Relaxed structures: Zn(0001) on WC-ended W2C(110) (ζ-Fe2N structure)

The metal film is strained to fit the substrate, and the learned potential PET-MAD placed it. DFT then relaxed the substrate's upper half and the film's two nearest planes, with the rest of the film rigid.

The strained film alone (56 Zn atoms), relaxed in r2SCAN+rVV10:
56
Lattice="0 5.1952 0 -15.3576 0 0 0 0 30.7235" pbc="T T F"
Zn -4.08 2.38 15.463
Zn -5.571 2.156 17.744
Zn -3.332 3.645 17.746
Zn -3.351 1.018 17.753
Zn -1.156 2.505 17.809
Zn -7.75 3.322 17.847
Zn -14.309 4.027 17.758
Zn -5.545 4.761 17.836
Zn -1.147 5.109 17.814
Zn -7.753 0.719 17.885
Zn -14.321 1.434 17.878
Zn -12.117 3.008 17.894
Zn -9.939 4.475 18.037
Zn -9.946 1.887 18.082
Zn -12.101 0.433 18.17
Zn -4.747 3.389 20.198
Zn -0.308 3.651 20.246
Zn -4.745 0.781 20.267
Zn -0.354 1.081 20.278
Zn -6.936 1.943 20.293
Zn -2.551 2.235 20.254
Zn -13.341 2.445 20.288
Zn -6.969 4.56 20.287
Zn -2.542 4.827 20.294
Zn -13.533 5.099 20.333
Zn -9.271 0.566 20.361
Zn -9.117 3.11 20.358
Zn -11.326 4.104 20.355
Zn -10.566 0.187 22.657
Zn -6.178 0.558 22.657
Zn -1.791 0.929 22.657
Zn -12.76 1.3 22.657
Zn -8.372 1.671 22.657
Zn -3.984 2.043 22.657
Zn -14.954 2.414 22.657
Zn -10.566 2.785 22.657
Zn -6.178 3.156 22.657
Zn -1.791 3.527 22.657
Zn -12.76 3.898 22.657
Zn -8.372 4.269 22.657
Zn -3.984 4.64 22.657
Zn -14.954 5.011 22.657
Zn -9.104 0.311 25.027
Zn -4.716 0.682 25.027
Zn -0.328 1.053 25.027
Zn -11.298 1.424 25.027
Zn -6.91 1.795 25.027
Zn -2.522 2.166 25.027
Zn -13.492 2.537 25.027
Zn -9.104 2.908 25.027
Zn -4.716 3.279 25.027
Zn -0.328 3.651 25.027
Zn -11.298 4.022 25.027
Zn -6.91 4.393 25.027
Zn -2.522 4.764 25.027
Zn -13.492 5.135 25.027

The substrate's slab alone (24 C and 48 W atoms), relaxed in r2SCAN+rVV10:
72
Lattice="0 5.1952 0 -15.3576 0 0 0 0 30.7235" pbc="T T F"
C -14.22 1.214 5.5
C -6.541 1.214 5.5
C -10.38 1.382 5.501
C -2.702 1.382 5.501
W -8.481 0.579 5.801
W -0.802 0.579 5.801
W -12.321 2.018 5.8
W -4.642 2.018 5.8
C -11.707 3.89 6.342
C -7.867 3.902 6.342
C -4.028 3.89 6.342
C -0.188 3.902 6.342
W -9.785 3.062 6.637
W -2.106 3.062 6.637
W -13.625 4.73 6.638
W -5.946 4.73 6.638
W -10.972 0.368 7.41
W -3.293 0.368 7.41
W -14.811 2.228 7.411
W -7.132 2.228 7.411
W -12.086 3.017 8.35
W -4.407 3.017 8.35
W -8.247 4.775 8.35
W -0.568 4.775 8.35
W -13.316 0.405 9.237
W -5.637 0.405 9.237
W -9.476 2.193 9.237
W -1.797 2.193 9.237
C -15.223 1.325 9.292
C -11.383 1.272 9.292
C -7.544 1.325 9.292
C -3.704 1.272 9.292
W -14.483 3.019 10.249
W -6.804 3.019 10.249
C -12.554 3.896 10.202
C -8.715 3.896 10.202
C -4.875 3.896 10.202
C -1.036 3.896 10.202
W -10.644 4.774 10.249
W -2.965 4.774 10.249
W -7.961 0.405 11.168
W -0.282 0.405 11.168
W -11.8 2.192 11.168
W -4.121 2.192 11.168
W -9.27 3.028 12.064
W -1.591 3.028 12.064
W -13.109 4.765 12.064
W -5.43 4.765 12.064
W -10.403 0.321 13.004
W -2.725 0.321 13.004
C -12.327 1.313 12.962
C -8.487 1.284 12.962
C -4.648 1.313 12.962
C -0.808 1.284 12.962
W -14.243 2.276 13.003
W -6.565 2.276 13.003
W -11.496 3.021 13.975
W -3.817 3.021 13.975
W -15.335 4.772 13.975
W -7.656 4.772 13.975
W -12.92 0.472 14.72
W -5.242 0.472 14.72
W -9.082 2.126 14.719
W -1.403 2.126 14.719
W -13.943 3.067 15.49
W -6.264 3.067 15.49
W -10.105 4.724 15.49
W -2.426 4.724 15.49
C -8.32 3.736 15.748
C -0.641 3.736 15.748
C -12.159 4.056 15.749
C -4.48 4.056 15.749

The strained film alone (56 Zn atoms), relaxed in r2SCAN+rVV10:
56
Lattice="0 5.1952 0 -15.3576 0 0 0 0 30.7235" pbc="T T F"
Zn -1.952 0.322 17.995
Zn -12.921 0.693 17.995
Zn -8.533 1.064 17.995
Zn -4.146 1.435 17.995
Zn -15.115 1.806 17.995
Zn -10.727 2.177 17.995
Zn -6.339 2.548 17.995
Zn -1.952 2.919 17.995
Zn -12.921 3.29 17.995
Zn -8.533 3.662 17.995
Zn -4.146 4.032 17.995
Zn -15.115 4.404 17.995
Zn -10.727 4.775 17.995
Zn -6.339 5.146 17.995
Zn -4.874 0.099 20.417
Zn -0.486 0.47 20.417
Zn -11.456 0.841 20.417
Zn -7.068 1.212 20.417
Zn -2.68 1.583 20.417
Zn -13.65 1.954 20.417
Zn -9.262 2.325 20.417
Zn -4.874 2.696 20.417
Zn -0.486 3.067 20.417
Zn -11.456 3.438 20.417
Zn -7.068 3.809 20.417
Zn -2.68 4.181 20.417
Zn -13.65 4.552 20.417
Zn -9.262 4.923 20.417
Zn -1.945 0.345 22.778
Zn -12.915 0.717 22.778
Zn -8.527 1.088 22.778
Zn -4.139 1.459 22.778
Zn -15.109 1.83 22.778
Zn -10.721 2.201 22.778
Zn -6.333 2.572 22.778
Zn -1.945 2.943 22.778
Zn -12.915 3.314 22.778
Zn -8.527 3.685 22.778
Zn -4.139 4.056 22.778
Zn -15.109 4.427 22.778
Zn -10.721 4.798 22.778
Zn -6.333 5.17 22.778
Zn -4.87 0.098 25.148
Zn -0.482 0.469 25.148
Zn -11.452 0.84 25.148
Zn -7.064 1.211 25.148
Zn -2.676 1.582 25.148
Zn -13.646 1.954 25.148
Zn -9.258 2.325 25.148
Zn -4.87 2.696 25.148
Zn -0.482 3.067 25.148
Zn -11.452 3.438 25.148
Zn -7.064 3.809 25.148
Zn -2.676 4.18 25.148
Zn -13.646 4.551 25.148
Zn -9.258 4.922 25.148
